Relaxed structures from a DFT study of Rh on Si's site at the Lomer edge dislocation in Si (Fd-3m)

They can include metastable forms and reference structures, such as a clean host or a free molecule. Learned potentials proposed many of the starting structures, and made any amorphous part.

The defect in the dipole's cell (RhSi559, net moment 1 μB), relaxed in r2SCAN:
560
Lattice="19.118 -19.3038 -1.9265 19.1181 19.3038 1.9234 0 0 15.3992" pbc="T T T"
Si 19.196 -17.249 -0.002
Si 21.213 -15.866 -0.002
Si 17.386 -15.842 -0.002
Si 15.89 -11.679 -0.002
Si 19.625 -11.739 -0.002
Si 23.467 -11.733 -0.002
Si 12.118 -11.561 -0.004
Si 25.447 -10.369 -0.002
Si 14.043 -10.296 -0.003
Si 17.78 -10.317 -0.001
Si 21.549 -10.345 -0.002
Si 8.273 -6.472 -0.001
Si 12.112 -6.475 -0.001
Si 15.826 -6.309 -0.001
Si 19.53 -6.193 0
Si 23.398 -6.167 -0.001
Si 27.354 -6.038 -0.001
Si 31.279 -6.041 -0.001
Si 10.194 -5.238 -0.001
Si 6.491 -5.022 0
Si 13.896 -5.025 -0.001
Si 17.579 -4.814 -0.002
Si 21.396 -4.807 -0.001
Si 25.293 -4.742 -0.002
Si 33.338 -4.74 -0.001
Si 29.32 -4.58 0.001
Si 9.005 -1.243 -0.001
Si 11.387 -1.243 -0.001
Si 5.41 -0.764 0
Si 14.982 -0.763 -0.002
Si 1.538 -0.708 -0.001
Si 18.864 -0.696 -0.009
Si 35.9 -0.665 -0.004
Si 22.74 -0.639 -0.04
Si 26.703 -0.587 0.008
Si 31.957 -0.544 -0.003
Si 18.848 -18.592 1.923
Si 17.576 -14.485 1.923
Si 21.393 -14.496 1.923
Si 19.529 -13.107 1.923
Si 23.394 -13.135 1.923
Si 15.824 -12.991 1.924
Si 10.185 -9.025 1.918
Si 14.046 -9.012 1.923
Si 17.781 -8.982 1.925
Si 21.55 -8.954 1.923
Si 25.449 -8.934 1.923
Si 29.313 -8.929 1.923
Si 12.118 -7.756 1.921
Si 8.262 -7.747 1.925
Si 15.89 -7.623 1.923
Si 19.626 -7.56 1.925
Si 23.469 -7.569 1.923
Si 27.377 -7.485 1.924
Si 10.196 -3.991 1.924
Si 6.585 -3.72 1.924
Si 13.806 -3.723 1.925
Si 17.396 -3.453 1.92
Si 21.229 -3.416 1.909
Si 25.175 -3.339 1.92
Si 33.464 -3.34 1.922
Si 29.328 -3.123 1.93
Si 8.507 -2.477 1.924
Si 11.885 -2.477 1.924
Si 4.987 -2.098 1.925
Si 15.404 -2.098 1.923
Si 19.206 -2.042 1.916
Si 23.08 -1.997 1.909
Si 35.569 -2.019 1.922
Si 27.088 -1.916 1.936
Si 31.57 -1.894 1.923
Si 7.938 1.896 1.924
Si 12.451 1.895 1.924
Si 3.936 2.022 1.924
Si 16.455 2.022 1.922
Si 20.316 2.058 1.917
Si 24.112 2.085 1.86
Si 34.517 2.1 1.921
Si 27.619 2.47 1.915
Si 30.998 2.479 1.921
Si 10.194 3.11 1.924
Si 6.043 3.343 1.924
Si 14.346 3.342 1.923
Si 18.295 3.439 1.921
Si 22.126 3.462 1.902
Si 25.698 3.718 1.911
Si 32.921 3.723 1.921
Si 29.305 3.988 1.919
Si 8.256 7.483 1.924
Si 12.13 7.482 1.924
Si 16.036 7.571 1.926
Si 19.868 7.579 1.935
Si 23.613 7.63 1.925
Si 27.361 7.724 1.908
Si 10.194 8.925 1.925
Si 14.056 8.934 1.925
Si 17.947 8.968 1.93
Si 21.721 8.988 1.924
Si 25.456 9.013 1.923
Si 29.296 8.995 1.914
Si 23.681 12.995 1.923
Si 16.111 13.138 1.925
Si 19.976 13.111 1.924
Si 18.112 14.499 1.924
Si 21.928 14.489 1.924
Si 19.197 -17.249 3.848
Si 21.214 -15.866 3.848
Si 17.388 -15.842 3.848
Si 15.892 -11.679 3.85
Si 19.626 -11.739 3.848
Si 23.467 -11.733 3.848
Si 12.122 -11.56 3.849
Si 25.448 -10.369 3.848
Si 14.046 -10.295 3.849
Si 21.549 -10.345 3.848
Si 8.276 -6.471 3.849
Si 12.11 -6.481 3.849
Si 15.827 -6.308 3.848
Si 19.537 -6.182 3.844
Si 23.398 -6.163 3.846
Si 27.353 -6.036 3.848
Si 10.196 -5.237 3.849
Si 6.492 -5.022 3.849
Si 13.894 -5.029 3.848
Si 17.58 -4.81 3.846
Si 21.404 -4.79 3.841
Si 25.291 -4.738 3.847
Si 33.336 -4.737 3.847
Si 9.005 -1.243 3.848
Si 11.387 -1.244 3.849
Si 5.411 -0.764 3.849
Si 14.98 -0.765 3.847
Si 1.539 -0.708 3.849
Si 18.854 -0.705 3.846
Si 22.728 -0.66 3.842
Si 35.902 -0.665 3.847
Si 26.671 -0.549 3.844
Si 31.96 -0.543 3.847
Si 7.546 0.545 3.849
Si 12.844 0.545 3.849
Si 3.603 0.669 3.849
Si 16.788 0.669 3.847
Si 20.663 0.717 3.844
Si 24.537 0.767 3.827
Si 34.095 0.768 3.847
Si 28.121 1.246 3.844
Si 30.503 1.246 3.846
Si 10.194 4.572 3.849
Si 6.168 4.741 3.849
Si 14.22 4.739 3.849
Si 18.115 4.806 3.847
Si 21.934 4.809 3.839
Si 25.602 5.015 3.842
Si 33.014 5.024 3.847
Si 29.308 5.234 3.845
Si 8.231 6.035 3.849
Si 12.157 6.034 3.849
Si 16.112 6.166 3.849
Si 19.98 6.193 3.846
Si 23.68 6.31 3.845
Si 27.385 6.465 3.844
Si 31.228 6.47 3.845
Si 21.724 10.322 3.849
Si 25.458 10.294 3.849
Si 19.879 11.743 3.849
Si 23.614 11.682 3.848
Si 22.118 15.846 3.848
Si 18.292 15.87 3.848
Si 20.309 17.252 3.848
Si 17.782 -10.316 3.85
Si 31.279 -6.041 3.85
Si 29.32 -4.58 3.852
Si 14.059 10.368 3.851
Si 17.953 10.353 3.854
Si 16.035 11.738 3.852
Si 12.133 11.817 3.851
Si 18.848 -18.592 5.773
Si 17.576 -14.486 5.773
Si 21.393 -14.496 5.773
Si 19.529 -13.107 5.773
Si 23.394 -13.136 5.772
Si 15.823 -12.993 5.774
Si 10.185 -9.024 5.779
Si 14.048 -9.01 5.774
Si 17.786 -8.975 5.773
Si 21.55 -8.952 5.773
Si 25.448 -8.933 5.773
Si 29.313 -8.928 5.772
Si 12.119 -7.755 5.777
Si 8.263 -7.746 5.773
Si 15.892 -7.62 5.774
Si 23.469 -7.565 5.773
Si 19.633 -7.549 5.773
Si 27.376 -7.484 5.772
Si 10.196 -3.992 5.774
Si 6.585 -3.72 5.774
Si 13.805 -3.724 5.772
Si 17.392 -3.455 5.773
Si 21.222 -3.426 5.773
Si 25.168 -3.34 5.772
Si 33.463 -3.34 5.772
Si 29.317 -3.113 5.772
Si 8.507 -2.476 5.773
Si 11.884 -2.477 5.774
Si 4.987 -2.098 5.774
Si 15.402 -2.099 5.772
Si 19.202 -2.047 5.773
Si 23.067 -2.012 5.773
Si 35.569 -2.019 5.772
Si 27.062 -1.894 5.772
Si 31.568 -1.893 5.772
Si 7.939 1.895 5.774
Si 12.451 1.895 5.774
Si 3.937 2.022 5.774
Si 16.454 2.021 5.773
Si 20.314 2.056 5.773
Si 24.109 2.097 5.773
Si 34.519 2.1 5.772
Si 27.622 2.476 5.772
Si 31 2.479 5.772
Si 10.194 3.11 5.774
Si 6.043 3.343 5.774
Si 14.346 3.342 5.774
Si 18.295 3.437 5.773
Si 22.124 3.462 5.773
Si 25.701 3.721 5.772
Si 32.922 3.723 5.772
Si 29.31 3.992 5.772
Si 8.257 7.483 5.774
Si 12.132 7.482 5.774
Si 16.04 7.568 5.774
Si 19.882 7.559 5.773
Si 23.612 7.62 5.772
Si 27.374 7.739 5.772
Si 10.195 8.925 5.774
Si 14.059 8.931 5.774
Si 17.957 8.955 5.774
Si 21.724 8.984 5.773
Si 25.455 9.008 5.773
Si 29.306 9.005 5.772
Si 23.682 12.995 5.772
Si 16.109 13.142 5.774
Si 19.976 13.112 5.773
Si 18.112 14.5 5.773
Si 21.929 14.489 5.773
Si 19.196 -17.249 7.698
Si 21.213 -15.867 7.698
Si 17.386 -15.842 7.698
Si 15.89 -11.678 7.697
Si 19.625 -11.739 7.698
Si 23.466 -11.733 7.697
Si 12.119 -11.561 7.701
Si 25.447 -10.369 7.697
Si 14.044 -10.295 7.699
Si 17.781 -10.316 7.696
Si 21.549 -10.345 7.697
Si 8.274 -6.472 7.699
Si 12.113 -6.474 7.699
Si 15.828 -6.306 7.699
Si 19.537 -6.182 7.701
Si 23.399 -6.162 7.698
Si 27.353 -6.036 7.697
Si 31.28 -6.041 7.694
Si 10.194 -5.237 7.699
Si 6.492 -5.022 7.698
Si 13.897 -5.024 7.699
Si 17.581 -4.809 7.7
Si 21.405 -4.79 7.704
Si 25.292 -4.738 7.698
Si 33.338 -4.739 7.696
Si 29.321 -4.58 7.693
Si 9.005 -1.243 7.698
Si 11.387 -1.244 7.699
Si 5.411 -0.765 7.699
Si 14.979 -0.765 7.698
Si 1.539 -0.708 7.699
Si 18.854 -0.705 7.7
Si 22.728 -0.66 7.704
Si 35.902 -0.665 7.697
Si 26.671 -0.549 7.701
Si 31.96 -0.543 7.697
Si 7.546 0.545 7.699
Si 12.844 0.545 7.699
Si 3.603 0.669 7.699
Si 16.787 0.669 7.699
Si 20.663 0.717 7.702
Si 24.537 0.767 7.719
Si 34.095 0.768 7.696
Si 28.121 1.246 7.699
Si 30.503 1.246 7.698
Si 10.194 4.571 7.699
Si 6.168 4.741 7.699
Si 14.22 4.739 7.699
Si 18.115 4.806 7.699
Si 21.934 4.809 7.706
Si 25.602 5.015 7.701
Si 33.014 5.023 7.698
Si 29.308 5.234 7.7
Si 8.231 6.035 7.699
Si 12.157 6.034 7.699
Si 16.112 6.166 7.699
Si 19.98 6.193 7.7
Si 23.68 6.31 7.7
Si 27.385 6.465 7.701
Si 31.228 6.47 7.698
Si 21.724 10.322 7.696
Si 25.458 10.295 7.696
Si 14.06 10.366 7.698
Si 17.952 10.354 7.693
Si 16.035 11.738 7.695
Si 19.879 11.744 7.697
Si 23.614 11.682 7.697
Si 12.135 11.815 7.699
Si 22.118 15.845 7.698
Si 18.291 15.87 7.698
Si 20.309 17.252 7.698
Si 18.846 -18.593 9.623
Si 17.573 -14.486 9.623
Si 21.391 -14.496 9.622
Si 19.526 -13.107 9.623
Si 23.393 -13.135 9.622
Si 15.821 -12.991 9.623
Si 10.188 -9.017 9.624
Si 14.047 -9.009 9.623
Si 17.782 -8.981 9.621
Si 21.55 -8.954 9.622
Si 25.449 -8.934 9.622
Si 29.313 -8.928 9.621
Si 12.121 -7.751 9.623
Si 8.261 -7.746 9.624
Si 15.892 -7.621 9.623
Si 19.627 -7.559 9.621
Si 23.469 -7.568 9.622
Si 27.377 -7.485 9.621
Si 10.196 -3.991 9.624
Si 6.584 -3.72 9.624
Si 13.807 -3.722 9.624
Si 17.396 -3.452 9.626
Si 21.23 -3.416 9.636
Si 25.175 -3.339 9.624
Si 33.465 -3.342 9.622
Si 29.329 -3.123 9.615
Si 8.507 -2.477 9.623
Si 11.885 -2.477 9.624
Si 4.987 -2.098 9.624
Si 15.405 -2.097 9.624
Si 19.206 -2.042 9.63
Si 23.08 -1.997 9.637
Si 35.569 -2.019 9.621
Si 27.087 -1.915 9.61
Si 31.571 -1.895 9.621
Si 7.939 1.895 9.624
Si 12.451 1.895 9.624
Si 3.936 2.022 9.624
Si 16.455 2.022 9.625
Si 20.316 2.058 9.629
Si 34.517 2.1 9.622
Si 27.619 2.47 9.629
Si 30.998 2.478 9.624
Si 10.194 3.11 9.624
Si 6.043 3.343 9.624
Si 14.346 3.342 9.624
Si 18.295 3.439 9.626
Si 22.126 3.462 9.644
Si 25.699 3.718 9.633
Si 32.92 3.723 9.623
Si 29.305 3.988 9.625
Si 8.256 7.483 9.623
Si 12.13 7.482 9.623
Si 16.036 7.571 9.623
Si 19.867 7.58 9.611
Si 23.613 7.63 9.619
Si 27.361 7.724 9.636
Si 10.193 8.925 9.623
Si 14.057 8.933 9.623
Si 17.946 8.968 9.617
Si 21.721 8.988 9.621
Si 25.456 9.013 9.621
Si 29.297 8.995 9.63
Si 23.681 12.996 9.621
Si 16.111 13.139 9.622
Si 19.976 13.111 9.622
Si 18.112 14.499 9.622
Si 21.928 14.489 9.622
Si 24.112 2.086 9.685
Si 19.19 -17.248 11.548
Si 21.209 -15.866 11.547
Si 17.378 -15.842 11.547
Si 15.891 -11.679 11.548
Si 19.625 -11.739 11.547
Si 23.467 -11.733 11.547
Si 12.12 -11.558 11.548
Si 25.448 -10.369 11.547
Si 14.045 -10.294 11.548
Si 17.781 -10.317 11.547
Si 21.549 -10.345 11.547
Si 8.273 -6.471 11.549
Si 12.112 -6.475 11.548
Si 15.826 -6.308 11.548
Si 19.53 -6.193 11.545
Si 23.398 -6.166 11.546
Si 27.354 -6.038 11.546
Si 31.279 -6.041 11.546
Si 10.194 -5.237 11.549
Si 6.491 -5.022 11.549
Si 13.896 -5.025 11.548
Si 17.579 -4.813 11.548
Si 21.396 -4.807 11.546
Si 25.293 -4.742 11.546
Si 33.338 -4.739 11.547
Si 29.32 -4.58 11.544
Si 9.005 -1.243 11.548
Si 11.387 -1.244 11.549
Si 5.41 -0.765 11.549
Si 14.982 -0.763 11.549
Si 1.538 -0.709 11.549
Si 35.9 -0.666 11.547
Si 26.701 -0.586 11.538
Si 31.957 -0.545 11.547
Si 7.545 0.545 11.549
Si 12.845 0.545 11.549
Si 3.602 0.668 11.549
Si 34.091 0.766 11.546
Si 30.5 1.246 11.548
Si 10.193 4.572 11.549
Si 6.167 4.741 11.548
Si 14.217 4.741 11.549
Si 18.108 4.814 11.548
Si 21.896 4.863 11.534
Si 33.009 5.026 11.547
Si 8.23 6.035 11.549
Si 12.154 6.035 11.549
Si 16.106 6.17 11.548
Si 19.95 6.227 11.536
Si 23.675 6.318 11.543
Si 31.22 6.467 11.549
Si 21.722 10.324 11.546
Si 25.455 10.296 11.547
Si 14.059 10.368 11.547
Si 17.953 10.353 11.546
Si 16.036 11.738 11.547
Si 19.878 11.745 11.547
Si 23.612 11.684 11.546
Si 12.133 11.817 11.547
Si 22.118 15.845 11.548
Si 18.292 15.869 11.548
Si 20.308 17.252 11.547
Si 18.864 -0.696 11.556
Si 22.74 -0.637 11.586
Si 16.791 0.671 11.551
Si 20.673 0.73 11.563
Si 24.611 0.737 11.632
Si 28.121 1.231 11.551
Si 25.569 4.977 11.582
Si 29.296 5.233 11.551
Si 27.359 6.44 11.566
Si 18.846 -18.592 13.473
Si 17.573 -14.486 13.472
Si 21.391 -14.496 13.472
Si 19.526 -13.107 13.472
Si 23.393 -13.135 13.472
Si 15.82 -12.992 13.472
Si 10.188 -9.018 13.473
Si 14.047 -9.01 13.473
Si 17.783 -8.981 13.473
Si 21.551 -8.954 13.472
Si 25.449 -8.934 13.472
Si 29.313 -8.928 13.472
Si 12.121 -7.751 13.473
Si 8.261 -7.746 13.473
Si 15.892 -7.622 13.473
Si 19.628 -7.559 13.472
Si 23.47 -7.569 13.472
Si 27.377 -7.485 13.472
Si 10.195 -3.992 13.474
Si 6.584 -3.72 13.474
Si 13.805 -3.723 13.473
Si 17.392 -3.456 13.473
Si 21.215 -3.443 13.472
Si 25.174 -3.348 13.472
Si 33.464 -3.342 13.472
Si 29.326 -3.126 13.472
Si 8.506 -2.476 13.473
Si 11.884 -2.478 13.474
Si 4.986 -2.098 13.474
Si 15.403 -2.099 13.473
Si 19.203 -2.051 13.473
Si 23.058 -2.039 13.472
Si 35.569 -2.02 13.472
Si 27.086 -1.92 13.472
Si 31.569 -1.897 13.472
Si 7.938 1.896 13.473
Si 12.453 1.896 13.473
Si 3.934 2.022 13.474
Si 16.462 2.028 13.473
Rh 23.951 1.996 13.475
Si 20.362 2.102 13.473
Si 34.504 2.102 13.471
Si 27.563 2.455 13.471
Si 30.972 2.489 13.471
Si 10.194 3.111 13.473
Si 6.041 3.343 13.473
Si 14.348 3.344 13.474
Si 18.303 3.447 13.473
Si 22.14 3.57 13.471
Si 25.532 3.572 13.471
Si 32.903 3.725 13.471
Si 29.256 3.982 13.471
Si 8.256 7.483 13.473
Si 12.13 7.483 13.473
Si 16.036 7.572 13.473
Si 19.871 7.577 13.473
Si 23.609 7.627 13.472
Si 27.37 7.739 13.472
Si 10.194 8.926 13.473
Si 14.056 8.934 13.473
Si 17.949 8.966 13.473
Si 21.721 8.99 13.472
Si 25.452 9.012 13.472
Si 29.303 9.005 13.472
Si 23.681 12.995 13.472
Si 16.111 13.138 13.473
Si 19.976 13.111 13.473
Si 18.112 14.499 13.473
Si 21.928 14.489 13.473
Si 24.613 0.733 15.315
Si 7.545 0.545 15.398
Si 12.845 0.545 15.398
Si 3.602 0.669 15.399
Si 16.791 0.67 15.395
Si 20.674 0.729 15.382
Si 34.091 0.766 15.396
Si 28.122 1.232 15.391
Si 30.5 1.247 15.395
Si 10.193 4.572 15.398
Si 6.167 4.741 15.398
Si 14.217 4.741 15.398
Si 18.108 4.814 15.398
Si 21.897 4.862 15.41
Si 25.569 4.977 15.361
Si 33.009 5.025 15.395
Si 29.296 5.233 15.392
Si 8.23 6.035 15.398
Si 12.154 6.035 15.398
Si 16.106 6.17 15.399
Si 19.951 6.227 15.409
Si 23.675 6.318 15.4
Si 27.358 6.439 15.378
Si 31.22 6.467 15.393
Si 21.722 10.324 15.398
Si 25.455 10.296 15.397
Si 14.059 10.368 15.399
Si 17.953 10.353 15.4
Si 16.035 11.738 15.399
Si 19.878 11.745 15.399
Si 23.612 11.684 15.398
Si 12.133 11.818 15.399
Si 22.118 15.845 15.398
Si 18.292 15.869 15.398
Si 20.308 17.251 15.398
